Relaxed crystal structures

SrPtF6 (R-3), relaxed in r2SCAN0:
{"group": "R-3", "cell": {"a": 5.388, "c": 15.32}, "sites": [["Sr", "3a", 0, 0, 0], ["Pt", "3b", 0, 0, 0.5], ["F", "18f", 0.0093, 0.2919, 0.4259]]}

Sr7MgPt8F48 (R-3), relaxed in r2SCAN0:
{"group": "R-3", "cell": {"a": 10.675, "c": 30.168}, "sites": [["Mg", "3a", 0, 0, 0], ["Sr", "3b", 0, 0, 0.5], ["Sr", "9e", 0.5, 0, 0], ["Sr", "9d", 0.5, 0, 0.5], ["Pt", "6c", 0, 0, 0.2495], ["Pt", "18f", 0.1531, 0.8375, 0.0798], ["F", "18f", 0.1348, 0.9662, 0.0386], ["F", "18f", 0.6784, 1.0009, 0.0494], ["F", "18f", 0.1756, 0.4636, 0.0407], ["F", "18f", 0.6768, 0.4824, 0.0461], ["F", "18f", 0.1631, 0.9576, 0.5459], ["F", "18f", 0.6486, 0.9762, 0.5556], ["F", "18f", 0.1809, 0.4944, 0.5467], ["F", "18f", 0.6797, 0.4842, 0.5449]]}

Sr7BePt8F48 (R-3), relaxed in r2SCAN0:
{"group": "R-3", "cell": {"a": 10.595, "c": 29.723}, "sites": [["Be", "3a", 0, 0, 0], ["Sr", "3b", 0, 0, 0.5], ["Sr", "9e", 0.5, 0, 0], ["Sr", "9d", 0.5, 0, 0.5], ["Pt", "6c", 0, 0, 0.2489], ["Pt", "18f", 0.146, 0.8417, 0.0775], ["F", "18f", 0.1196, 0.9662, 0.0347], ["F", "18f", 0.6859, 0.0113, 0.0497], ["F", "18f", 0.1767, 0.4547, 0.0373], ["F", "18f", 0.6801, 0.4841, 0.0459], ["F", "18f", 0.1603, 0.9471, 0.5468], ["F", "18f", 0.6375, 0.9742, 0.56], ["F", "18f", 0.187, 0.5038, 0.5471], ["F", "18f", 0.6859, 0.4881, 0.5437]]}

Sr7Pt7GaAlF48 (P1), relaxed in r2SCAN0:
{"group": "P1", "cell": {"a": 11.644, "b": 11.383, "c": 11.614, "alpha": 54.96, "beta": 54.61, "gamma": 54.58}, "sites": [["Al", "1a", 0.0078, 0.996, -0.003], ["Sr", "1a", 0.4966, 0.5045, 0.4997], ["Sr", "1a", 0.4804, -0.0356, 0.0344], ["Sr", "1a", -0.0106, 0.5108, -0.0064], ["Sr", "1a", 0.0234, -0.038, 0.485], ["Sr", "1a", 0.004, 0.5428, 0.4748], ["Sr", "1a", 0.521, -0.02, 0.488], ["Sr", "1a", 0.4765, 0.5189, 0.0373], ["Ga", "1a", 0.23, 0.7691, 0.2439], ["Pt", "1a", 0.7715, 0.2382, 0.2243], ["Pt", "1a", 0.2406, 0.23, 0.7551], ["Pt", "1a", 0.7642, 0.233, 0.7686], ["Pt", "1a", 0.234, 0.7548, 0.7747], ["Pt", "1a", 0.7598, 0.7798, 0.2187], ["Pt", "1a", 0.2414, 0.2448, 0.2605], ["Pt", "1a", 0.7444, 0.7445, 0.7607], ["F", "1a", 0.1454, 0.8809, 0.0791], ["F", "1a", 0.8755, 0.0639, 0.158], ["F", "1a", 0.0667, 0.1604, 0.8844], ["F", "1a", 0.8563, 0.1076, 0.9252], ["F", "1a", 0.1349, 0.9329, 0.8346], ["F", "1a", 0.9401, 0.8341, 0.1093], ["F", "1a", 0.7302, 0.3675, 0.0432], ["F", "1a", 0.3657, 0.044, 0.7124], ["F", "1a", 0.0384, 0.7841, 0.3917], ["F", "1a", 0.2729, 0.6308, 0.9575], ["F", "1a", 0.6398, 0.9807, 0.2308], ["F", "1a", 0.917, 0.3219, 0.6342], ["F", "1a", 0.1942, 0.3319, 0.5793], ["F", "1a", 0.2535, 0.5853, 0.2607], ["F", "1a", 0.5812, 0.2141, 0.3248], ["F", "1a", 0.7724, 0.7181, 0.4056], ["F", "1a", 0.6378, 0.3992, 0.8436], ["F", "1a", 0.4287, 0.7721, 0.6598], ["F", "1a", 0.7411, 0.8495, 0.5609], ["F", "1a", 0.8591, 0.554, 0.7266], ["F", "1a", 0.5635, 0.7259, 0.8188], ["F", "1a", 0.2842, 0.1451, 0.4394], ["F", "1a", 0.1169, 0.4385, 0.2889], ["F", "1a", 0.4167, 0.2962, 0.1537], ["F", "1a", 0.6782, 0.3535, 0.619], ["F", "1a", 0.3224, 0.5802, 0.7246], ["F", "1a", 0.5852, 0.7283, 0.3272], ["F", "1a", 0.3057, 0.6717, 0.398], ["F", "1a", 0.6698, 0.4094, 0.2849], ["F", "1a", 0.407, 0.2953, 0.6329], ["F", "1a", 0.201, 0.8734, 0.5884], ["F", "1a", 0.8738, 0.575, 0.2142], ["F", "1a", 0.6055, 0.1516, 0.8984], ["F", "1a", 0.8088, 0.1121, 0.409], ["F", "1a", 0.1213, 0.4196, 0.7917], ["F", "1a", 0.4223, 0.7471, 0.0965], ["F", "1a", 0.7393, 0.8388, 0.0397], ["F", "1a", 0.8863, 0.0701, 0.6898], ["F", "1a", 0.0427, 0.7344, 0.8836], ["F", "1a", 0.2906, 0.1345, 0.9268], ["F", "1a", 0.2047, 0.953, 0.2261], ["F", "1a", 0.9576, 0.2669, 0.1259], ["F", "1a", 0.2038, 0.3411, 0.0784], ["F", "1a", 0.3655, 0.0484, 0.2361], ["F", "1a", 0.0642, 0.1962, 0.3666], ["F", "1a", 0.7441, 0.6402, 0.9627], ["F", "1a", 0.6312, 0.938, 0.7898], ["F", "1a", 0.9301, 0.7571, 0.7037]]}

Sr7Pt7ScGaF48 (P1), relaxed in r2SCAN:
{"group": "P1", "cell": {"a": 11.552, "b": 11.504, "c": 12.192, "alpha": 54.69, "beta": 52.91, "gamma": 52.26}, "sites": [["Ga", "1a", 0.0066, 1.0056, -0.008], ["Sr", "1a", 0.4878, 0.5106, 0.5023], ["Sr", "1a", 0.4639, -0.0005, 0.032], ["Sr", "1a", 0.0404, 0.4949, -0.0331], ["Sr", "1a", 0.038, -0.0168, 0.4765], ["Sr", "1a", 0.0426, 0.5077, 0.4706], ["Sr", "1a", 0.4807, 0.0012, 0.5195], ["Sr", "1a", 0.4601, 0.5124, 0.0336], ["Sc", "1a", 0.228, 0.7794, 0.2431], ["Pt", "1a", 0.7629, 0.2467, 0.2299], ["Pt", "1a", 0.2511, 0.2316, 0.7564], ["Pt", "1a", 0.7648, 0.2427, 0.7613], ["Pt", "1a", 0.2295, 0.7601, 0.7714], ["Pt", "1a", 0.7671, 0.7679, 0.2293], ["Pt", "1a", 0.2519, 0.2448, 0.2531], ["Pt", "1a", 0.7511, 0.7467, 0.7562], ["F", "1a", 0.1701, 0.8766, 0.0583], ["F", "1a", 0.8763, 0.0685, 0.1611], ["F", "1a", 0.0578, 0.1851, 0.8783], ["F", "1a", 0.8364, 0.1213, 0.9289], ["F", "1a", 0.1415, 0.9461, 0.8168], ["F", "1a", 0.9483, 0.8314, 0.1048], ["F", "1a", 0.706, 0.3725, 0.0628], ["F", "1a", 0.37, 0.018, 0.7624], ["F", "1a", 0.0212, 0.7687, 0.3808], ["F", "1a", 0.2454, 0.6277, 0.9589], ["F", "1a", 0.6372, 0.9471, 0.292], ["F", "1a", 0.9406, 0.304, 0.6413], ["F", "1a", 0.2478, 0.2778, 0.5785], ["F", "1a", 0.2977, 0.5591, 0.2664], ["F", "1a", 0.5715, 0.2097, 0.3449], ["F", "1a", 0.8236, 0.6535, 0.3963], ["F", "1a", 0.6312, 0.4196, 0.8283], ["F", "1a", 0.4385, 0.7572, 0.6794], ["F", "1a", 0.7028, 0.8696, 0.5829], ["F", "1a", 0.8699, 0.5646, 0.6991], ["F", "1a", 0.5631, 0.7092, 0.8549], ["F", "1a", 0.2582, 0.1851, 0.4339], ["F", "1a", 0.1604, 0.4591, 0.2388], ["F", "1a", 0.4571, 0.254, 0.1475], ["F", "1a", 0.6913, 0.363, 0.6062], ["F", "1a", 0.3098, 0.5774, 0.7322], ["F", "1a", 0.5921, 0.7078, 0.3486], ["F", "1a", 0.2736, 0.71, 0.4153], ["F", "1a", 0.6491, 0.4198, 0.2949], ["F", "1a", 0.4379, 0.273, 0.6393], ["F", "1a", 0.2246, 0.8845, 0.5786], ["F", "1a", 0.893, 0.5849, 0.172], ["F", "1a", 0.586, 0.186, 0.8772], ["F", "1a", 0.8192, 0.1218, 0.3986], ["F", "1a", 0.1392, 0.4493, 0.7425], ["F", "1a", 0.4457, 0.7636, 0.108], ["F", "1a", 0.7047, 0.8813, 0.0672], ["F", "1a", 0.8953, 0.0699, 0.6892], ["F", "1a", 0.0234, 0.7604, 0.8609], ["F", "1a", 0.2593, 0.1924, 0.9285], ["F", "1a", 0.1738, 0.9892, 0.2217], ["F", "1a", 0.9495, 0.2893, 0.116], ["F", "1a", 0.2491, 0.3017, 0.07], ["F", "1a", 0.3447, 0.0276, 0.273], ["F", "1a", 0.0445, 0.2396, 0.3579], ["F", "1a", 0.7994, 0.625, 0.9293], ["F", "1a", 0.6339, 0.9311, 0.8099], ["F", "1a", 0.9419, 0.7809, 0.6576]]}

Sr7Pt8GaOF47 (P1), relaxed in r2SCAN0:
{"group": "P1", "cell": {"a": 11.479, "b": 11.315, "c": 11.881, "alpha": 55.11, "beta": 55.05, "gamma": 52.9}, "sites": [["Ga", "1a", 0.0277, 0.9763, 0.0074], ["Sr", "1a", 0.5002, 0.4926, 0.4958], ["Sr", "1a", 0.4844, -0.0118, 0.0291], ["Sr", "1a", 0.003, 0.515, 0.0015], ["Sr", "1a", 0.0438, -0.0296, 0.485], ["Sr", "1a", 0.018, 0.5175, 0.4686], ["Sr", "1a", 0.5017, -0.0286, 0.4945], ["Sr", "1a", 0.445, 0.5463, 0.0151], ["Pt", "1a", 0.2243, 0.7735, 0.2398], ["Pt", "1a", 0.7634, 0.2395, 0.2283], ["Pt", "1a", 0.245, 0.2253, 0.7631], ["Pt", "1a", 0.7726, 0.233, 0.7698], ["Pt", "1a", 0.2382, 0.7519, 0.763], ["Pt", "1a", 0.7566, 0.7643, 0.2357], ["Pt", "1a", 0.2487, 0.2507, 0.2499], ["Pt", "1a", 0.7499, 0.7543, 0.7482], ["O", "1a", 0.1948, 0.8295, 0.0675], ["F", "1a", 0.8849, 0.0577, 0.1642], ["F", "1a", 0.0672, 0.1666, 0.8781], ["F", "1a", 0.8556, 0.102, 0.9328], ["F", "1a", 0.1363, 0.9227, 0.8325], ["F", "1a", 0.9406, 0.8106, 0.121], ["F", "1a", 0.6863, 0.3652, 0.0711], ["F", "1a", 0.3613, 0.0461, 0.7054], ["F", "1a", 0.0193, 0.7779, 0.3638], ["F", "1a", 0.2363, 0.5997, 0.9544], ["F", "1a", 0.6331, 0.974, 0.2393], ["F", "1a", 0.9359, 0.3052, 0.6429], ["F", "1a", 0.2019, 0.3539, 0.5851], ["F", "1a", 0.2916, 0.5568, 0.2699], ["F", "1a", 0.5881, 0.184, 0.3494], ["F", "1a", 0.7666, 0.7098, 0.417], ["F", "1a", 0.6412, 0.4063, 0.8394], ["F", "1a", 0.4354, 0.741, 0.7112], ["F", "1a", 0.7046, 0.8781, 0.5709], ["F", "1a", 0.8545, 0.573, 0.6957], ["F", "1a", 0.558, 0.7327, 0.8507], ["F", "1a", 0.2691, 0.1989, 0.4239], ["F", "1a", 0.1422, 0.4653, 0.2402], ["F", "1a", 0.4353, 0.2845, 0.1369], ["F", "1a", 0.6885, 0.3584, 0.6172], ["F", "1a", 0.3363, 0.5843, 0.6967], ["F", "1a", 0.576, 0.7192, 0.3481], ["F", "1a", 0.2687, 0.707, 0.415], ["F", "1a", 0.6458, 0.4173, 0.287], ["F", "1a", 0.42, 0.2764, 0.6571], ["F", "1a", 0.2462, 0.899, 0.5674], ["F", "1a", 0.8731, 0.5509, 0.2377], ["F", "1a", 0.607, 0.1638, 0.8923], ["F", "1a", 0.8333, 0.1214, 0.3915], ["F", "1a", 0.1325, 0.4091, 0.8141], ["F", "1a", 0.4349, 0.7583, 0.1246], ["F", "1a", 0.7427, 0.8145, 0.0592], ["F", "1a", 0.8998, 0.0663, 0.6915], ["F", "1a", 0.0452, 0.7561, 0.8143], ["F", "1a", 0.2929, 0.1014, 0.9369], ["F", "1a", 0.1603, 0.9815, 0.224], ["F", "1a", 0.9352, 0.2982, 0.1114], ["F", "1a", 0.2331, 0.2974, 0.0741], ["F", "1a", 0.3523, 0.0334, 0.2643], ["F", "1a", 0.0571, 0.2237, 0.3622], ["F", "1a", 0.7915, 0.6312, 0.9276], ["F", "1a", 0.6461, 0.937, 0.7992], ["F", "1a", 0.9442, 0.7735, 0.6454]]}

Sr6MgPt7F42 (R-3), relaxed in r2SCAN0:
{"group": "R-3", "cell": {"a": 14.184, "c": 14.954}, "sites": [["Mg", "3a", 0, 0, 0], ["Sr", "18f", 0.2854, 0.8621, -0.0002], ["Pt", "3b", 0, 0, 0.5], ["Pt", "18f", 0.0404, 0.8193, 0.159], ["F", "18f", 0.0692, 0.9374, 0.0785], ["F", "18f", 0.9073, 0.7302, 0.0963], ["F", "18f", 0.1118, 0.7712, 0.0767], ["F", "18f", 0.0136, 0.7027, 0.2384], ["F", "18f", 0.1751, 0.9065, 0.2218], ["F", "18f", 0.9673, 0.8628, 0.2429], ["F", "18f", 0.0439, 0.1261, 0.4265]]}

Sr4MgZnPt6F36 (P1), relaxed in r2SCAN0:
{"group": "P1", "cell": {"a": 9.512, "b": 9.27, "c": 9.25, "alpha": 113.46, "beta": 69.29, "gamma": 94.29}, "sites": [["Mg", "1a", 0.0009, -0.0009, -0.0028], ["Zn", "1a", -0.0019, 0.6667, 0.3376], ["Sr", "1a", 0.502, 0.3308, 0.1677], ["Sr", "1a", 0.4923, 0.0196, 0.5119], ["Sr", "1a", -0.0044, 0.3325, 0.6673], ["Sr", "1a", 0.5083, 0.6511, 0.8207], ["Pt", "1a", 0.225, 0.681, 0.5978], ["Pt", "1a", 0.7756, 0.987, 0.7374], ["Pt", "1a", 0.2321, 0.3282, 0.9504], ["Pt", "1a", 0.7707, 0.6856, 0.093], ["Pt", "1a", 0.2275, 0.9804, 0.2406], ["Pt", "1a", 0.7676, 0.3371, 0.3804], ["F", "1a", 0.3247, 0.4751, 0.4522], ["F", "1a", 0.1258, 0.8872, 0.7516], ["F", "1a", 0.1756, 0.6859, 0.4134], ["F", "1a", 0.2776, 0.6667, 0.7727], ["F", "1a", 0.0411, 0.5866, 0.6627], ["F", "1a", 0.412, 0.7745, 0.534], ["F", "1a", 0.869, 0.7772, 0.5885], ["F", "1a", 0.6818, 0.1963, 0.8789], ["F", "1a", 0.7214, 0.998, 0.5619], ["F", "1a", 0.8264, 0.9857, 0.9221], ["F", "1a", 0.5863, 0.8997, 0.8081], ["F", "1a", 0.962, 0.0752, 0.6662], ["F", "1a", 0.3583, 0.1364, 0.8137], ["F", "1a", 0.1131, 0.5278, 0.0908], ["F", "1a", 0.2166, 0.3235, 0.7458], ["F", "1a", 0.2558, 0.3296, 0.1466], ["F", "1a", 0.0581, 0.2072, 0.9779], ["F", "1a", 0.4129, 0.438, 0.9162], ["F", "1a", 0.8856, 0.4873, 0.9582], ["F", "1a", 0.651, 0.8822, 0.2265], ["F", "1a", 0.7242, 0.6691, 0.9022], ["F", "1a", 0.8155, 0.6927, 0.2839], ["F", "1a", 0.5947, 0.5763, 0.1521], ["F", "1a", 0.944, 0.7998, 0.0307], ["F", "1a", 0.3435, 0.782, 0.1055], ["F", "1a", 0.1165, 0.1812, 0.3764], ["F", "1a", 0.1792, 0.9757, 0.0528], ["F", "1a", 0.2771, 0.9946, 0.4286], ["F", "1a", 0.0512, 0.8708, 0.3058], ["F", "1a", 0.4055, 0.0859, 0.1781], ["F", "1a", 0.8843, 0.1363, 0.2399], ["F", "1a", 0.6435, 0.53, 0.518], ["F", "1a", 0.7516, 0.3415, 0.1833], ["F", "1a", 0.7754, 0.3358, 0.586], ["F", "1a", 0.5847, 0.2293, 0.4053], ["F", "1a", 0.9442, 0.4549, 0.3599]]}

LiSr4Pt6AlF36 (P1), relaxed in r2SCAN:
{"group": "P1", "cell": {"a": 9.608, "b": 9.307, "c": 9.533, "alpha": 116.77, "beta": 69.2, "gamma": 97.29}, "sites": [["Al", "1a", 0.0072, 0.006, -0.0088], ["Li", "1a", 0.0432, 0.6361, 0.3086], ["Sr", "1a", 0.5196, 0.3207, 0.1672], ["Sr", "1a", 0.5175, -0.0038, 0.4482], ["Sr", "1a", -0.0521, 0.339, 0.691], ["Sr", "1a", 0.5279, 0.6914, 0.8286], ["Pt", "1a", 0.2319, 0.6858, 0.603], ["Pt", "1a", 0.7584, 1.0153, 0.7742], ["Pt", "1a", 0.2485, 0.3187, 0.9083], ["Pt", "1a", 0.7538, 0.6942, 0.0623], ["Pt", "1a", 0.2005, 0.9772, 0.2484], ["Pt", "1a", 0.7714, 0.3274, 0.367], ["F", "1a", 0.3364, 0.485, 0.4426], ["F", "1a", 0.1193, 0.8959, 0.7738], ["F", "1a", 0.1667, 0.6898, 0.4354], ["F", "1a", 0.3023, 0.6817, 0.7681], ["F", "1a", 0.054, 0.5794, 0.6719], ["F", "1a", 0.4157, 0.7865, 0.5307], ["F", "1a", 0.781, 0.7849, 0.6782], ["F", "1a", 0.7237, 0.2499, 0.8793], ["F", "1a", 0.6709, 0.9992, 0.6174], ["F", "1a", 0.8465, 1.0329, 0.9421], ["F", "1a", 0.5609, 0.9935, 0.9169], ["F", "1a", 0.9522, 0.0488, 0.6415], ["F", "1a", 0.3648, 0.1237, 0.7359], ["F", "1a", 0.1352, 0.5121, 0.0806], ["F", "1a", 0.1723, 0.32, 0.7463], ["F", "1a", 0.3256, 0.3157, 0.0684], ["F", "1a", 0.0762, 0.1922, 0.9797], ["F", "1a", 0.4148, 0.4381, 0.8409], ["F", "1a", 0.8963, 0.5292, 0.997], ["F", "1a", 0.608, 0.8577, 0.1196], ["F", "1a", 0.7479, 0.5746, 0.8342], ["F", "1a", 0.745, 0.8105, 0.2907], ["F", "1a", 0.5876, 0.5732, 0.1272], ["F", "1a", 0.9275, 0.8211, -0.0016], ["F", "1a", 0.3289, 0.7872, 0.0929], ["F", "1a", 0.0762, 0.1706, 0.4019], ["F", "1a", 0.1504, 0.9806, 0.0604], ["F", "1a", 0.2636, 0.9817, 0.4191], ["F", "1a", 0.0407, 0.8353, 0.2834], ["F", "1a", 0.3634, 0.1183, 0.2194], ["F", "1a", 0.8954, 0.1239, 0.2093], ["F", "1a", 0.6405, 0.512, 0.5213], ["F", "1a", 0.7728, 0.3764, 0.1904], ["F", "1a", 0.7564, 0.2736, 0.547], ["F", "1a", 0.5929, 0.2044, 0.3405], ["F", "1a", 0.9428, 0.4546, 0.3903]]}

Sr4MgZnPt6F36 (P1), relaxed in r2SCAN0:
{"group": "P1", "cell": {"a": 9.075, "b": 9.281, "c": 9.721, "alpha": 115.18, "beta": 67.96, "gamma": 95.35}, "sites": [["Mg", "1a", -0.0051, 0.9951, 1.0023], ["Zn", "1a", 0.503, 0.3377, 0.1621], ["Sr", "1a", 1.0311, 0.6715, 0.3348], ["Sr", "1a", 0.4597, -0.0043, 0.5253], ["Sr", "1a", 1.0388, 0.3386, 0.6413], ["Sr", "1a", 0.4677, 0.6634, 0.8304], ["Pt", "1a", 0.248, 0.6679, 0.5849], ["Pt", "1a", 0.7526, 0.0158, 0.7733], ["Pt", "1a", 0.2613, 0.3109, 0.9324], ["Pt", "1a", 0.7487, 0.6684, 0.0832], ["Pt", "1a", 0.2351, 0.0225, 0.2342], ["Pt", "1a", 0.7477, 0.3175, 0.3909], ["F", "1a", 0.368, 0.473, 0.4102], ["F", "1a", 0.1279, 0.8627, 0.7606], ["F", "1a", 0.2641, 0.7638, 0.4395], ["F", "1a", 0.2321, 0.5718, 0.7302], ["F", "1a", 0.0618, 0.5677, 0.5533], ["F", "1a", 0.4345, 0.7676, 0.6162], ["F", "1a", 0.8643, 0.8124, 0.621], ["F", "1a", 0.6396, 0.2236, 0.9254], ["F", "1a", 0.6885, 0.012, 0.6056], ["F", "1a", 0.8202, 0.0148, 0.9391], ["F", "1a", 0.5695, 0.9108, 0.8484], ["F", "1a", 0.9406, 0.1148, 0.695], ["F", "1a", 0.3761, 0.1073, 0.8241], ["F", "1a", 0.1506, 0.5198, 0.0367], ["F", "1a", 0.2312, 0.2527, 0.7314], ["F", "1a", 0.3, 0.3733, 0.1324], ["F", "1a", 0.0737, 0.2022, 0.9992], ["F", "1a", 0.4473, 0.4118, 0.8559], ["F", "1a", 0.8839, 0.477, -0.0716], ["F", "1a", 0.6131, 0.8596, 0.2376], ["F", "1a", 0.6884, 0.6559, 0.9094], ["F", "1a", 0.809, 0.6808, 0.2569], ["F", "1a", 0.5716, 0.5485, 0.1494], ["F", "1a", 0.9244, 0.7896, 0.0176], ["F", "1a", 0.3415, 0.8112, 0.1294], ["F", "1a", 0.1245, 0.2282, 0.3427], ["F", "1a", 0.1928, -0.0379, 0.0366], ["F", "1a", 0.2681, 0.0796, 0.4335], ["F", "1a", 0.0472, 0.9254, 0.3141], ["F", "1a", 0.4256, 0.1265, 0.1633], ["F", "1a", 0.8623, 0.1116, 0.2358], ["F", "1a", 0.6347, 0.52, 0.545], ["F", "1a", 0.6822, 0.3207, 0.2243], ["F", "1a", 0.8109, 0.3192, 0.5584], ["F", "1a", 0.56, 0.2172, 0.4675], ["F", "1a", 0.9304, 0.4237, 0.3174]]}

Sr4MgZnPt6F36 (P-1), relaxed in r2SCAN0:
{"group": "P-1", "cell": {"a": 9.429, "b": 9.606, "c": 8.933, "alpha": 112.08, "beta": 67.18, "gamma": 97.25}, "sites": [["Mg", "1a", 0, 0, 0], ["Zn", "1f", 0.5, 0, 0.5], ["Sr", "2i", 0.5006, 0.3405, 0.1825], ["Sr", "2i", 0.0006, 0.657, 0.32], ["Pt", "2i", 0.2373, 0.7004, 0.6059], ["Pt", "2i", 0.2619, 0.2996, 0.8949], ["Pt", "2i", 0.2484, -0.0009, 0.25], ["F", "2i", 0.3543, 0.5156, 0.4696], ["F", "2i", 0.1177, 0.8837, 0.7506], ["F", "2i", 0.2201, 0.703, 0.4009], ["F", "2i", 0.254, 0.6872, 0.8069], ["F", "2i", 0.0542, 0.5858, 0.6406], ["F", "2i", 0.4256, 0.8124, 0.5638], ["F", "2i", 0.3844, 0.1171, 0.7529], ["F", "2i", 0.1422, 0.4826, 0.0302], ["F", "2i", 0.2415, 0.3076, 0.6935], ["F", "2i", 0.2827, 0.3015, 0.1001], ["F", "2i", 0.0763, 0.1848, 0.9416], ["F", "2i", 0.4429, 0.4167, 0.8557], ["F", "2i", 0.1827, -0.0012, 0.0692], ["F", "2i", 0.3131, 0, 0.4318], ["F", "2i", 0.3285, 0.7972, 0.1129], ["F", "2i", 0.1687, 0.2012, 0.3864], ["F", "2i", 0.4419, 0.0884, 0.1656], ["F", "2i", 0.055, -0.0905, 0.3342]]}
